Relaxed structures from a DFT study of Ge on Se's site in free-standing monolayer GeSe (puckered)

They can include metastable forms and reference structures, such as a clean host or a free molecule. Learned potentials proposed many of the starting structures, and made any amorphous part.

A slab (Ge51Se49, charge -1, net moment 1 μB), relaxed in rev-vdW-DF2:
100
Lattice="19.7983 0 0 0 21.4263 0 0 0 19" pbc="T T F"
Se 2.019 19.658 8.053
Se 17.781 19.658 8.054
Se 1.984 15.403 8.203
Se 5.939 15.407 8.225
Se 9.899 15.38 8.215
Se 13.859 15.407 8.224
Se 17.815 15.403 8.203
Ge 0.001 17.146 8.193
Se 5.955 19.691 8.228
Se 9.899 19.697 8.245
Se 13.844 19.69 8.228
Ge 0.001 21.309 8.162
Ge 3.991 0.035 8.291
Ge 7.922 0.026 8.315
Ge 11.877 0.026 8.315
Ge 15.808 0.034 8.292
Se 5.925 2.555 8.283
Se 9.899 2.578 8.268
Se 13.874 2.554 8.283
Se 1.979 6.842 8.319
Se 9.9 6.836 8.298
Se 17.819 6.842 8.318
Se 5.945 6.861 8.294
Se 13.854 6.861 8.294
Ge 7.923 8.608 8.347
Ge 11.876 8.607 8.347
Se 1.979 11.126 8.268
Se 5.935 11.124 8.27
Se 13.863 11.125 8.27
Se 17.82 11.127 8.268
Se 9.899 11.15 8.265
Ge 0.001 12.889 8.318
Ge 3.964 12.879 8.314
Ge 7.915 12.906 8.335
Ge 11.884 12.906 8.335
Ge 15.835 12.88 8.314
Ge 7.92 17.147 8.293
Ge 11.877 17.147 8.293
Ge 3.954 17.191 8.322
Ge 15.845 17.19 8.323
Se 1.971 2.54 8.434
Se 17.827 2.541 8.433
Ge 0 4.275 8.413
Ge 3.908 4.294 8.365
Ge 7.903 4.318 8.35
Ge 11.896 4.318 8.35
Ge 15.89 4.294 8.365
Ge 0 8.587 8.364
Ge 3.957 8.604 8.358
Ge 15.842 8.604 8.358
Ge 1.799 19.492 10.572
Ge 18.005 19.492 10.572
Ge 0 0.3 10.668
Ge 9.9 15.034 10.745
Ge 1.989 15.062 10.727
Ge 5.908 15.091 10.749
Ge 13.891 15.091 10.748
Ge 17.811 15.062 10.727
Se 0.002 17.599 10.694
Se 3.987 0.316 10.82
Se 15.812 0.315 10.82
Se 7.926 0.407 10.828
Se 11.873 0.407 10.828
Ge 5.919 2.123 10.791
Ge 13.882 2.122 10.792
Ge 9.9 2.17 10.781
Ge 1.978 6.441 10.84
Ge 9.9 6.438 10.81
Ge 17.82 6.441 10.84
Ge 5.919 6.46 10.811
Ge 13.88 6.46 10.811
Ge 1.979 10.761 10.789
Ge 5.95 10.761 10.789
Ge 9.9 10.786 10.784
Ge 13.849 10.762 10.788
Ge 17.82 10.761 10.789
Se 0 13.297 10.824
Se 3.946 13.302 10.824
Se 7.903 13.299 10.841
Se 11.895 13.299 10.841
Se 15.853 13.302 10.825
Se 7.93 17.523 10.806
Se 11.868 17.522 10.806
Se 3.941 17.565 10.821
Se 15.858 17.563 10.821
Ge 5.902 19.266 10.755
Ge 9.899 19.28 10.756
Ge 13.897 19.264 10.755
Ge 1.942 1.99 10.947
Ge 17.857 1.991 10.946
Se 0 4.695 10.914
Se 3.972 4.709 10.869
Se 7.911 4.69 10.864
Se 11.888 4.69 10.864
Se 15.826 4.709 10.869
Se 0 9.007 10.874
Se 3.962 9.007 10.871
Se 7.929 9.014 10.857
Se 11.87 9.015 10.857
Se 15.836 9.008 10.87

A slab (Ge51Se49, charge -2), relaxed in r2SCAN+rVV10:
100
Lattice="18.8253 0 0 0 23.1651 0 0 0 19" pbc="T T F"
Ge 0 22.993 7.855
Ge 7.545 18.323 8.269
Ge 11.281 18.323 8.27
Ge 3.809 23.029 8.297
Ge 15.017 23.028 8.298
Ge 7.534 23.059 8.309
Ge 11.292 23.059 8.309
Se 5.653 16.64 8.439
Se 9.413 16.575 8.433
Se 13.173 16.64 8.439
Ge 3.79 18.512 8.411
Ge 15.037 18.511 8.411
Ge 0 18.614 8.431
Se 1.935 21.312 8.391
Se 5.705 21.308 8.42
Se 9.413 21.345 8.416
Se 13.122 21.307 8.421
Se 16.891 21.312 8.392
Se 9.413 2.92 8.529
Ge 0 4.473 8.539
Ge 3.701 4.555 8.494
Ge 7.51 4.626 8.456
Ge 11.316 4.626 8.457
Ge 15.124 4.555 8.495
Ge 7.51 9.265 8.537
Ge 11.317 9.265 8.538
Ge 7.508 13.836 8.468
Ge 11.318 13.837 8.469
Ge 0 13.883 8.5
Ge 3.732 13.873 8.484
Ge 15.094 13.874 8.485
Se 1.852 16.828 8.543
Se 16.975 16.828 8.543
Se 5.645 2.891 8.557
Se 13.18 2.891 8.558
Ge 0 9.213 8.567
Ge 3.73 9.224 8.552
Ge 15.096 9.224 8.553
Se 5.593 12.125 8.628
Se 9.413 12.096 8.595
Se 13.233 12.125 8.629
Se 1.888 2.793 8.707
Se 16.938 2.793 8.707
Se 1.865 7.487 8.705
Se 5.632 7.526 8.669
Se 13.195 7.526 8.671
Se 16.961 7.487 8.706
Se 9.413 7.555 8.656
Se 1.862 12.137 8.665
Se 16.963 12.137 8.665
Ge 0 0.236 10.316
Se 7.572 18.955 10.701
Se 11.253 18.955 10.701
Se 3.861 0.379 10.763
Se 14.965 0.379 10.763
Se 7.555 0.496 10.763
Se 11.271 0.496 10.763
Se 3.809 19.044 10.807
Se 15.017 19.043 10.808
Se 3.768 5.136 10.949
Se 7.53 5.173 10.921
Se 11.296 5.173 10.921
Se 7.507 14.439 10.893
Se 11.319 14.44 10.893
Se 0 14.537 10.918
Se 3.74 14.541 10.906
Se 15.086 14.542 10.908
Ge 9.413 16.141 10.921
Ge 5.637 16.268 10.916
Ge 13.189 16.269 10.917
Se 0.001 19.266 10.86
Ge 5.666 20.674 10.887
Ge 9.413 20.679 10.854
Ge 13.16 20.673 10.888
Ge 1.625 21.218 10.896
Ge 17.202 21.219 10.897
Ge 5.634 2.163 10.976
Ge 9.413 2.216 10.952
Ge 13.191 2.163 10.977
Se 0 5.096 10.99
Se 15.058 5.136 10.951
Se 0 9.836 11.013
Se 3.747 9.833 10.996
Se 15.079 9.833 10.998
Se 7.516 9.864 10.979
Se 11.31 9.864 10.98
Ge 1.878 16.295 10.991
Ge 16.949 16.295 10.992
Ge 1.804 1.867 11.081
Ge 17.022 1.867 11.081
Ge 1.867 6.824 11.144
Ge 16.959 6.824 11.145
Ge 5.624 6.874 11.104
Ge 9.413 6.894 11.088
Ge 13.202 6.874 11.105
Ge 1.874 11.571 11.115
Ge 5.621 11.581 11.082
Ge 9.413 11.603 11.051
Ge 13.205 11.581 11.083
Ge 16.952 11.571 11.116

A slab (Ge51Se49, charge -2), relaxed in rev-vdW-DF2:
100
Lattice="19.7983 0 0 0 21.4263 0 0 0 19" pbc="T T F"
Se 2.005 19.692 7.941
Se 17.793 19.691 7.942
Se 1.961 2.473 8.032
Se 5.933 2.547 8.015
Se 13.865 2.547 8.016
Se 17.837 2.473 8.032
Se 9.899 2.571 8.003
Se 1.97 6.828 8.032
Se 17.828 6.828 8.033
Se 5.932 6.859 8.01
Se 9.899 6.862 8.008
Se 13.866 6.859 8.012
Se 5.905 11.135 7.998
Se 13.894 11.135 8
Se 1.969 11.15 8.013
Se 9.899 11.152 7.978
Se 17.829 11.15 8.014
Se 5.927 15.415 7.97
Se 9.899 15.352 7.965
Se 13.871 15.414 7.97
Se 1.961 15.451 8.007
Se 17.838 15.45 8.007
Se 5.974 19.648 8.002
Se 13.824 19.648 8.002
Se 9.899 19.677 8.002
Ge 0 4.212 8.084
Ge 3.897 4.244 8.079
Ge 15.901 4.244 8.08
Ge 7.9 4.311 8.072
Ge 11.899 4.311 8.072
Ge 0 8.577 8.087
Ge 3.946 8.598 8.085
Ge 7.915 8.623 8.072
Ge 11.884 8.624 8.073
Ge 15.852 8.598 8.087
Ge 0 12.921 8.098
Ge 3.954 12.909 8.076
Ge 7.903 12.919 8.081
Ge 11.896 12.92 8.081
Ge 15.844 12.91 8.077
Ge 7.908 17.123 8.06
Ge 11.891 17.123 8.061
Ge 0 17.231 8.086
Ge 3.905 17.262 8.142
Ge 15.894 17.262 8.142
Ge 3.957 21.401 8.082
Ge 7.916 21.42 8.069
Ge 11.882 21.419 8.069
Ge 15.841 21.401 8.082
Ge 0 0.077 8.463
Ge 5.913 2.13 10.528
Ge 13.885 2.129 10.529
Ge 9.899 2.163 10.516
Ge 1.96 6.39 10.544
Ge 5.899 6.447 10.523
Ge 13.899 6.446 10.524
Ge 17.839 6.39 10.545
Ge 9.899 6.459 10.517
Ge 1.973 10.752 10.525
Ge 5.938 10.761 10.511
Ge 9.899 10.805 10.492
Ge 13.86 10.761 10.512
Ge 17.826 10.752 10.526
Ge 9.899 14.997 10.488
Ge 1.987 15.08 10.518
Ge 5.887 15.113 10.489
Ge 13.911 15.113 10.489
Ge 17.812 15.08 10.518
Ge 5.909 19.244 10.529
Ge 13.89 19.243 10.53
Ge 9.899 19.261 10.512
Ge 1.75 19.555 10.483
Ge 18.05 19.555 10.484
Se 3.991 0.348 10.602
Se 15.807 0.348 10.603
Se 7.928 0.408 10.576
Se 11.87 0.408 10.576
Ge 1.879 1.972 10.601
Ge 17.919 1.972 10.601
Se 0 4.62 10.607
Se 3.954 4.676 10.586
Se 7.913 4.709 10.581
Se 11.885 4.709 10.581
Se 15.844 4.675 10.587
Se 0 8.996 10.599
Se 3.948 8.993 10.596
Se 7.918 9.019 10.578
Se 11.88 9.019 10.579
Se 15.85 8.993 10.598
Se 0 13.304 10.606
Se 3.937 13.308 10.587
Se 7.896 13.272 10.584
Se 11.902 13.273 10.585
Se 15.862 13.309 10.588
Se 3.982 17.529 10.636
Se 7.942 17.502 10.576
Se 11.856 17.502 10.577
Se 15.816 17.528 10.637
Se 0 17.609 10.596
Ge 0 0.216 11.059
